Relaxed surfaces of Sc5ZrN6 (C2/m)

Miller indices refer to the conventional cell with roughly a = 5.6 Å, b = 9.6 Å, c = 5.6 Å, beta = 109.5°. A slab's termination, or an adsorbate's site, needn't be the most stable one. Unless it was free, the lattice is the bulk crystal's, which may come from another functional.

A (10-1) slab with O added as an adsorbate (24 N, 1 O, 20 Sc and 4 Zr atoms), relaxed in RPBE with the first 24 atoms held:
49
Lattice="6.4404 0 0 0 9.6606 0 0 0 21.8646" pbc="T T F"
N 0.004 0 6.312
N 3.216 0 6.288
Sc 1.621 1.608 6.333
Sc 4.819 1.602 6.338
N 3.235 3.236 6.282
N 6.424 3.239 6.28
N 3.235 6.425 6.282
N 6.424 6.421 6.28
Sc 1.621 8.052 6.333
Sc 4.819 8.058 6.338
Sc 1.61 4.83 6.353
Zr 4.832 4.83 6.364
Sc 3.221 0 8.541
Zr 6.439 0 8.544
N 1.606 1.604 8.524
N 4.835 1.6 8.53
Sc 0.007 3.214 8.545
N 1.61 4.83 8.538
N 4.831 4.83 8.489
Sc 0.007 6.447 8.545
N 1.606 8.057 8.524
N 4.835 8.061 8.53
Sc 3.214 3.201 8.551
Sc 3.214 6.459 8.551
N 3.22 0 10.714
N -0.001 0 10.823
N 0.009 3.243 10.821
N 3.213 3.226 10.832
Zr 1.602 4.83 10.848
N 0.009 6.418 10.821
N 3.213 6.435 10.832
Sc 1.647 1.568 10.877
Sc 4.794 1.578 10.865
Sc 4.835 4.83 10.853
Sc 1.647 8.092 10.877
Sc 4.794 8.082 10.865
N 4.856 1.643 13.042
Sc 6.429 3.188 13.048
N 1.624 4.83 13.015
N 4.814 4.83 13.045
Sc 6.429 6.473 13.048
N 4.856 8.017 13.042
Sc 6.439 0 13.076
N 1.577 1.635 13.051
Sc 3.237 3.224 13.067
Sc 3.236 6.437 13.067
N 1.577 8.025 13.051
Zr 3.214 0 13.567
O 3.236 0 15.364

A (10-1) slab with O added as an adsorbate (24 N, 1 O, 20 Sc and 4 Zr atoms), relaxed in RPBE with the first 24 atoms held:
49
Lattice="6.4404 0 0 0 9.6606 0 0 0 21.8646" pbc="T T F"
N 0.004 0 6.312
N 3.216 0 6.288
Sc 1.621 1.608 6.333
Sc 4.819 1.602 6.338
N 3.235 3.236 6.282
N 6.424 3.239 6.28
N 3.235 6.425 6.282
N 6.424 6.421 6.28
Sc 1.621 8.052 6.333
Sc 4.819 8.058 6.338
Sc 1.61 4.83 6.353
Zr 4.832 4.83 6.364
Sc 3.221 0 8.541
Zr 6.439 0 8.544
N 1.606 1.604 8.524
N 4.835 1.6 8.53
Sc 0.007 3.214 8.545
N 1.61 4.83 8.538
N 4.831 4.83 8.489
Sc 0.007 6.447 8.545
N 1.606 8.057 8.524
N 4.835 8.061 8.53
Sc 3.214 3.201 8.551
Sc 3.214 6.459 8.551
N 6.431 0 10.767
Sc 4.821 1.582 10.849
N 0.026 3.237 10.81
N 3.206 3.233 10.81
Zr 1.615 4.83 10.835
Sc 4.838 4.83 10.823
N 0.026 6.423 10.81
N 3.206 6.427 10.81
Sc 4.821 8.079 10.849
N 3.202 0 10.861
Sc 1.603 1.554 10.909
Sc 1.603 8.106 10.909
N 4.854 1.754 12.926
N 4.854 7.906 12.926
Sc 3.255 3.232 13.031
Sc 6.435 3.215 13.024
N 1.625 4.83 13.001
N 4.841 4.83 13.035
Sc 3.255 6.429 13.031
Sc 6.435 6.445 13.024
N 1.635 1.617 13.15
N 1.635 8.044 13.15
Zr 3.214 0 13.354
Sc 6.186 0 13.449
O 4.561 0 14.789

A (10-1) slab (24 N, 20 Sc and 4 Zr atoms), relaxed in RPBE with the first 24 atoms held:
48
Lattice="6.4404 0 0 0 9.6606 0 0 0 21.8646" pbc="T T F"
N 0.004 0 6.312
N 3.216 0 6.288
Sc 1.621 1.608 6.333
Sc 4.819 1.602 6.338
N 3.235 3.236 6.282
N 6.424 3.239 6.28
N 3.235 6.425 6.282
N 6.424 6.421 6.28
Sc 1.621 8.052 6.333
Sc 4.819 8.058 6.338
Sc 1.61 4.83 6.353
Zr 4.832 4.83 6.364
Sc 3.221 0 8.541
Zr 6.439 0 8.544
N 1.606 1.604 8.524
N 4.835 1.6 8.53
Sc 0.007 3.214 8.545
N 1.61 4.83 8.538
N 4.831 4.83 8.489
Sc 0.007 6.447 8.545
N 1.606 8.057 8.524
N 4.835 8.061 8.53
Sc 3.214 3.201 8.551
Sc 3.214 6.459 8.551
N 0.001 0 10.827
Sc 1.604 1.617 10.818
Sc 4.838 1.629 10.812
N 0.005 3.227 10.84
N 3.216 3.231 10.834
Zr 1.612 4.83 10.817
Sc 4.83 4.83 10.82
N 0.005 6.433 10.84
N 3.216 6.429 10.834
Sc 1.604 8.044 10.818
Sc 4.838 8.032 10.812
N 3.221 0 10.874
Sc 0.001 0 13.008
Zr 3.22 0 12.998
Sc 3.232 3.229 13.025
Sc 6.43 3.223 13.029
Sc 3.232 6.431 13.025
Sc 6.43 6.438 13.029
N 1.628 1.591 13.081
N 4.818 1.595 13.079
N 1.606 4.83 13.053
N 4.834 4.83 13.075
N 1.629 8.07 13.081
N 4.818 8.066 13.079

A (131) slab with O added as an adsorbate (24 N, 1 O, 20 Sc and 4 Zr atoms), relaxed in RPBE with the first 24 atoms held:
49
Lattice="7.2006 0 0 2.8803 8.6417 0 0 0 21.8583" pbc="T T F"
Sc 0.012 0.011 6.335
N 5.039 0.719 6.31
Sc 2.864 1.447 6.33
N 0.725 2.161 6.283
Sc 5.773 2.88 6.333
N 3.605 3.624 6.276
Sc 8.633 4.309 6.344
N 6.46 5.05 6.279
N 2.182 6.472 6.275
Sc 7.205 7.196 6.336
N 5.033 7.901 6.279
Zr 4.314 5.761 6.363
N 7.193 0.004 8.528
Zr 5.04 0.723 8.537
N 2.889 1.435 8.52
Sc 0.727 2.158 8.536
N 5.757 2.869 8.522
Sc 3.598 3.591 8.543
N 8.638 4.32 8.533
Sc 6.488 5.036 8.548
N 4.32 5.763 8.492
Sc 9.352 6.484 8.547
N 7.204 7.212 8.523
Sc 5.036 7.933 8.553
N 5.035 7.917 10.701
N 5.032 0.721 10.809
N 0.728 2.171 10.836
Sc 5.747 2.881 10.839
N 3.585 3.61 10.818
Zr 1.452 4.322 10.845
N 6.488 5.04 10.83
N 2.166 6.465 10.832
Sc 2.86 1.389 10.881
Sc 4.341 5.81 10.878
Sc 7.152 7.221 10.87
Sc 2.926 8.621 10.864
N 7.16 0.019 13.039
N 2.89 1.479 13.05
N 5.764 2.881 13.037
Sc 3.62 3.591 13.05
N 8.632 4.321 13.013
N 4.325 5.719 13.047
N 7.243 7.187 13.049
Sc 5.062 0.726 13.053
Sc 7.91 2.153 13.058
Sc 6.461 5.034 13.061
Sc 9.338 6.501 13.066
Zr 5.048 7.923 13.575
O 5.026 7.919 15.372

A (131) slab with O added as an adsorbate (24 N, 1 O, 20 Sc and 4 Zr atoms), relaxed in RPBE with the first 24 atoms held:
49
Lattice="7.2006 0 0 2.8803 8.6417 0 0 0 21.8583" pbc="T T F"
Sc 0.012 0.011 6.335
N 5.039 0.719 6.31
Sc 2.864 1.447 6.33
N 0.725 2.161 6.283
Sc 5.773 2.88 6.333
N 3.605 3.624 6.276
Sc 8.633 4.309 6.344
N 6.46 5.05 6.279
N 2.182 6.472 6.275
Sc 7.205 7.196 6.336
N 5.033 7.901 6.279
Zr 4.314 5.761 6.363
N 7.193 0.004 8.528
Zr 5.04 0.723 8.537
N 2.889 1.435 8.52
Sc 0.727 2.158 8.536
N 5.757 2.869 8.522
Sc 3.598 3.591 8.543
N 8.638 4.32 8.533
Sc 6.488 5.036 8.548
N 4.32 5.763 8.492
Sc 9.352 6.484 8.547
N 7.204 7.212 8.523
Sc 5.036 7.933 8.553
N 5.009 0.717 10.798
N 0.73 2.191 10.812
Sc 5.757 2.883 10.818
N 3.583 3.59 10.808
N 6.52 5.045 10.821
Sc 4.328 5.795 10.841
N 2.165 6.47 10.774
N 5.033 7.91 10.817
Sc 2.894 8.603 10.836
Sc 2.853 1.402 10.86
Zr 1.468 4.367 10.874
Sc 7.198 7.206 10.891
N 7.112 0.11 12.909
N 4.392 5.631 12.915
Sc 5.039 0.729 13.017
Sc 7.891 2.152 13.015
N 5.75 2.875 13.03
Sc 3.63 3.593 13.019
N 1.464 4.316 13.044
Sc 6.481 5.029 13.042
N 2.839 1.401 13.082
N 7.161 7.214 13.142
Zr 4.978 7.878 13.349
Sc 2.322 6.578 13.412
O 3.755 7.281 14.775

A (131) slab (24 N, 20 Sc and 4 Zr atoms), relaxed in RPBE with the first 24 atoms held:
48
Lattice="7.2006 0 0 2.8803 8.6417 0 0 0 21.8583" pbc="T T F"
Sc 0.012 0.011 6.335
N 5.039 0.719 6.31
Sc 2.864 1.447 6.33
N 0.725 2.161 6.283
Sc 5.773 2.88 6.333
N 3.605 3.624 6.276
Sc 8.633 4.309 6.344
N 6.46 5.05 6.279
N 2.182 6.472 6.275
Sc 7.205 7.196 6.336
N 5.033 7.901 6.279
Zr 4.314 5.761 6.363
N 7.193 0.004 8.528
Zr 5.04 0.723 8.537
N 2.889 1.435 8.52
Sc 0.727 2.158 8.536
N 5.757 2.869 8.522
Sc 3.598 3.591 8.543
N 8.638 4.32 8.533
Sc 6.488 5.036 8.548
N 4.32 5.763 8.492
Sc 9.352 6.484 8.547
N 7.204 7.212 8.523
Sc 5.036 7.933 8.553
Sc 7.192 0.005 10.803
N 5.043 0.721 10.822
Sc 2.883 1.451 10.809
N 7.923 2.172 10.833
Sc 5.754 2.884 10.815
N 3.593 3.606 10.834
Zr 1.439 4.319 10.813
N 6.487 5.037 10.828
Sc 4.325 5.748 10.798
N 2.158 6.471 10.832
Sc 7.21 7.197 10.805
N 5.04 7.92 10.864
Sc 5.049 0.731 13.007
Sc 7.907 2.16 13.018
Sc 3.615 3.594 13.022
N 1.443 4.321 13.043
Sc 6.469 5.03 13.017
Sc 9.356 6.487 13.016
Zr 5.047 7.921 12.99
N 2.875 1.416 13.074
N 5.756 2.879 13.069
N 4.328 5.783 13.073
N 7.178 7.21 13.077
N 2.9 8.633 13.073

A (131) slab (30 N, 25 Sc and 5 Zr atoms), relaxed in r2SCAN:
60
Lattice="7.1304 0 0 2.8499 8.5558 0 0 0 24.0423" pbc="T T F"
N 0.716 2.14 7.545
N 3.568 3.585 7.535
N 6.398 4.997 7.538
N 2.156 6.409 7.535
N 4.983 7.824 7.533
Sc 0.01 0.015 7.579
N 4.991 0.713 7.564
Sc 2.837 1.434 7.575
Sc 5.717 2.849 7.583
Sc 8.544 4.265 7.594
Zr 4.271 5.704 7.601
Sc 7.136 7.126 7.581
N 7.123 0.004 9.748
N 2.86 1.423 9.742
N 4.276 5.704 9.708
N 7.132 7.138 9.743
Zr 4.992 0.715 9.778
Sc 0.719 2.136 9.772
N 5.701 2.844 9.75
Sc 3.563 3.555 9.78
N 8.552 4.277 9.758
Sc 6.423 4.986 9.782
Sc 9.258 6.421 9.78
Sc 4.984 7.855 9.788
Sc 0 0 12.021
N 4.993 0.715 12.019
Sc 2.852 1.426 12.025
N 7.844 2.149 12.026
Sc 5.695 2.855 12.027
N 3.559 3.57 12.021
Zr 1.425 4.278 12.021
N 6.421 4.986 12.021
Sc 4.285 5.701 12.016
N 2.136 6.406 12.017
Sc 7.129 7.13 12.017
N 4.988 7.84 12.023
Sc 4.996 0.701 14.255
N 2.848 1.418 14.299
Sc 0.722 2.135 14.262
N 5.704 2.852 14.334
Sc 3.557 3.569 14.26
N 1.428 4.278 14.284
Sc 6.417 5.001 14.263
N 4.279 5.712 14.292
Sc 9.261 6.42 14.27
N 7.121 7.133 14.301
Zr 4.989 7.841 14.265
N 2.857 8.551 14.295
Zr 5.709 2.852 16.442
Sc 1.436 4.291 16.448
N 4.997 0.731 16.509
Sc 2.845 1.429 16.461
N 7.824 2.147 16.507
N 3.582 3.558 16.504
N 6.412 4.971 16.507
Sc 4.263 5.706 16.46
N 9.264 6.415 16.497
Sc 7.143 7.122 16.467
N 4.989 7.843 16.478
Sc 9.97 8.541 16.463

A (131) slab with N2Sc10Zr2 beyond the crystal's formula (50 N, 50 Sc and 10 Zr atoms), relaxed in r2SCAN:
110
Lattice="9.5668 0 0 -3.1862 12.7537 0 0 0 24.036" pbc="T T F"
Sc 3.268 0.03 7.388
N 1.62 1.578 7.516
N 4.782 1.573 7.493
N 7.979 1.597 7.511
N 7.985 4.795 7.503
N -1.598 7.95 7.517
N 1.59 7.976 7.516
N 4.777 7.969 7.515
Sc 6.369 9.403 7.53
N 1.582 11.194 7.496
Zr 6.313 0.047 7.614
Sc 0.009 0.126 7.562
Sc 3.198 3.042 7.561
Sc 6.472 3.149 7.586
Sc -0.078 3.157 7.569
Zr -0.07 6.433 7.611
Sc 6.444 6.386 7.6
Sc 3.185 6.516 7.553
Sc 0.069 9.54 7.604
Sc 3.111 9.532 7.569
N 6.354 0.002 9.711
N 0.023 3.182 9.733
N 3.191 3.176 9.703
N 6.377 3.191 9.737
N -0.002 6.382 9.7
N 3.195 6.374 9.711
N 6.369 6.375 9.736
N -0.009 9.588 9.731
N 3.189 9.568 9.73
N 6.376 9.565 9.706
N -3.16 12.744 9.709
Zr 1.544 1.632 9.788
Sc 7.982 1.59 9.798
Sc 4.834 1.672 9.791
Sc 1.618 4.788 9.844
Sc 4.777 4.783 9.836
Sc 7.969 4.769 9.793
Sc -1.6 7.981 9.808
Sc 1.595 7.967 9.808
Zr 4.776 7.971 9.796
Sc -1.663 11.098 9.826
Sc 1.63 11.093 9.768
Sc 4.802 11.155 9.836
Sc 3.167 12.746 11.919
Sc 0 0 12.018
N 1.599 1.592 12.02
N 4.793 1.587 12.031
N 7.969 1.591 12.036
Sc 0.007 3.194 12.012
Sc 3.193 3.173 12.015
Zr 6.384 3.178 12.024
N 1.598 4.787 12.009
N 4.79 4.783 12.01
N 7.974 4.785 12.012
Sc -0.012 6.372 12.014
Sc 3.19 6.377 12.018
Sc 6.392 6.382 12.022
N -1.593 7.969 12.024
N 1.59 7.971 12.026
N 4.783 7.967 12.026
Zr -0.003 9.576 12.012
Sc 3.188 9.581 12.021
Sc 6.374 9.56 12.024
N -1.588 11.163 12
N 1.588 11.167 12.005
N 4.782 11.161 12.016
Sc 3.214 0.007 12.117
Sc 1.578 1.599 14.2
Sc 8.044 1.656 14.21
Zr 1.605 4.782 14.24
Sc 4.785 4.786 14.228
Sc 7.981 4.773 14.228
Sc -1.588 7.985 14.243
Sc 1.604 7.971 14.2
Sc 4.762 7.966 14.191
Sc 1.547 11.081 14.245
Zr 4.836 11.122 14.248
Sc -1.602 11.164 14.238
N 9.54 0.009 14.327
Sc 4.751 1.661 14.268
N 0.004 3.189 14.33
N 3.192 3.185 14.306
N 6.389 3.165 14.305
N 0.012 6.379 14.3
N 3.186 6.38 14.325
N 6.383 6.372 14.336
N 0.003 9.563 14.299
N 3.19 9.578 14.333
N 6.358 9.572 14.303
N 0.027 12.752 14.324
Sc 6.312 3.214 16.432
Zr 6.451 6.321 16.425
Sc -0.064 6.368 16.436
Zr 0.067 12.707 16.422
N 4.799 1.559 16.54
Sc 3.27 3.222 16.467
Sc 0.012 3.351 16.506
N 1.603 4.785 16.521
N 4.791 4.778 16.52
N 7.979 4.803 16.519
Sc 3.196 6.237 16.483
N -1.605 7.959 16.533
Sc -0.091 9.604 16.45
Sc 6.458 9.596 16.467
Sc 3.183 9.712 16.474
N -1.598 11.157 16.525
N 1.598 11.18 16.543
N 4.76 11.176 16.52
Sc 6.372 12.627 16.474
Sc 3.112 12.724 16.648

A (131) slab with N4Sc10Zr2 beyond the crystal's formula (52 N, 50 Sc and 10 Zr atoms), relaxed in r2SCAN:
112
Lattice="9.5668 0 0 -3.1862 12.7537 0 0 0 24.036" pbc="T T F"
Zr 6.27 0.079 7.383
Sc -0.024 0.16 7.547
N 1.581 1.596 7.519
N 4.8 1.568 7.468
N 7.926 1.567 7.516
Sc 3.086 3.15 7.547
N 1.6 4.793 7.51
N 7.969 4.792 7.52
N -1.593 7.963 7.508
N 1.599 7.971 7.527
N 4.802 7.976 7.521
Sc 6.388 9.402 7.522
N 1.633 11.201 7.492
Sc 3.238 0.054 7.593
Sc -0.003 3.239 7.595
Sc 6.46 3.159 7.6
Zr 0.004 6.347 7.625
Sc 3.119 6.433 7.574
Sc 6.46 6.398 7.585
Sc 0.07 9.494 7.578
Sc 3.128 9.519 7.581
N 3.2 0.006 9.735
N -0.014 3.185 9.749
N 3.19 3.189 9.725
N 6.374 3.177 9.735
N 0.002 6.376 9.715
N 3.199 6.38 9.728
N 6.37 6.376 9.732
N 0.009 9.576 9.723
N 3.204 9.577 9.72
N 6.372 9.567 9.698
Sc 1.562 11.114 9.75
N 6.361 12.747 9.705
Zr 1.579 1.593 9.787
Sc 8.015 1.634 9.794
Sc 4.732 1.679 9.773
Sc 1.613 4.774 9.8
Sc 4.772 4.781 9.845
Sc 7.96 4.777 9.803
Sc -1.585 7.99 9.8
Sc 1.599 7.974 9.816
Zr 4.783 7.959 9.785
Sc 4.855 11.123 9.826
Sc -1.607 11.154 9.817
Sc 3.215 0.007 11.91
Sc 0 0 12.018
N 1.597 1.59 12.038
N 4.783 1.584 12.022
N 7.962 1.59 12.024
Sc 0 3.192 12.014
Sc 3.179 3.171 12.03
Zr 6.376 3.171 12.019
N 1.593 4.788 12.026
N 4.786 4.783 12.011
N 7.965 4.784 12.021
Sc -0.011 6.364 12.012
Sc 3.19 6.377 12.018
Sc 6.391 6.389 12.024
N -1.585 7.97 12.015
N 1.595 7.971 12.025
N 4.787 7.966 12.01
Zr 0.005 9.583 12.017
Sc 3.201 9.583 12.006
Sc 6.38 9.562 12.022
N -1.581 11.164 12.012
N 1.597 11.17 12.014
N 4.784 11.163 11.998
Sc 3.166 12.747 12.126
Sc 1.525 1.63 14.21
Sc 7.988 1.6 14.219
Sc 4.781 4.78 14.22
Sc 7.965 4.764 14.236
Sc -1.579 7.976 14.233
Sc 1.609 7.973 14.191
Sc 4.767 7.98 14.236
Sc -1.634 11.12 14.242
Zr 4.801 11.16 14.249
N 0.02 0.007 14.331
Sc 4.819 1.64 14.286
N 0.009 3.186 14.338
N 3.177 3.176 14.316
N 6.371 3.177 14.313
Zr 1.598 4.794 14.251
N 0.01 6.377 14.304
N 3.182 6.374 14.308
N 6.379 6.377 14.321
N 0.007 9.577 14.301
N 3.191 9.565 14.311
N 6.394 9.568 14.287
Sc 1.648 11.075 14.263
N 3.18 12.748 14.301
Zr 6.376 6.406 16.411
Sc 6.384 9.515 16.441
Sc -0.08 9.594 16.436
Sc 3.143 12.7 16.443
N 4.747 1.553 16.544
Sc 3.253 3.235 16.455
Sc 6.31 3.26 16.458
Sc -0.008 3.352 16.514
N 1.578 4.778 16.515
N 4.782 4.783 16.509
N 7.973 4.791 16.528
Sc 3.261 6.321 16.462
Sc -0.079 6.356 16.451
N -1.588 7.962 16.516
N 4.781 7.96 16.526
Sc 3.295 9.603 16.489
N -1.545 11.186 16.52
N 4.8 11.157 16.517
Sc 6.404 12.594 16.489
N 1.58 11.185 16.568
Zr 0.11 12.675 16.653
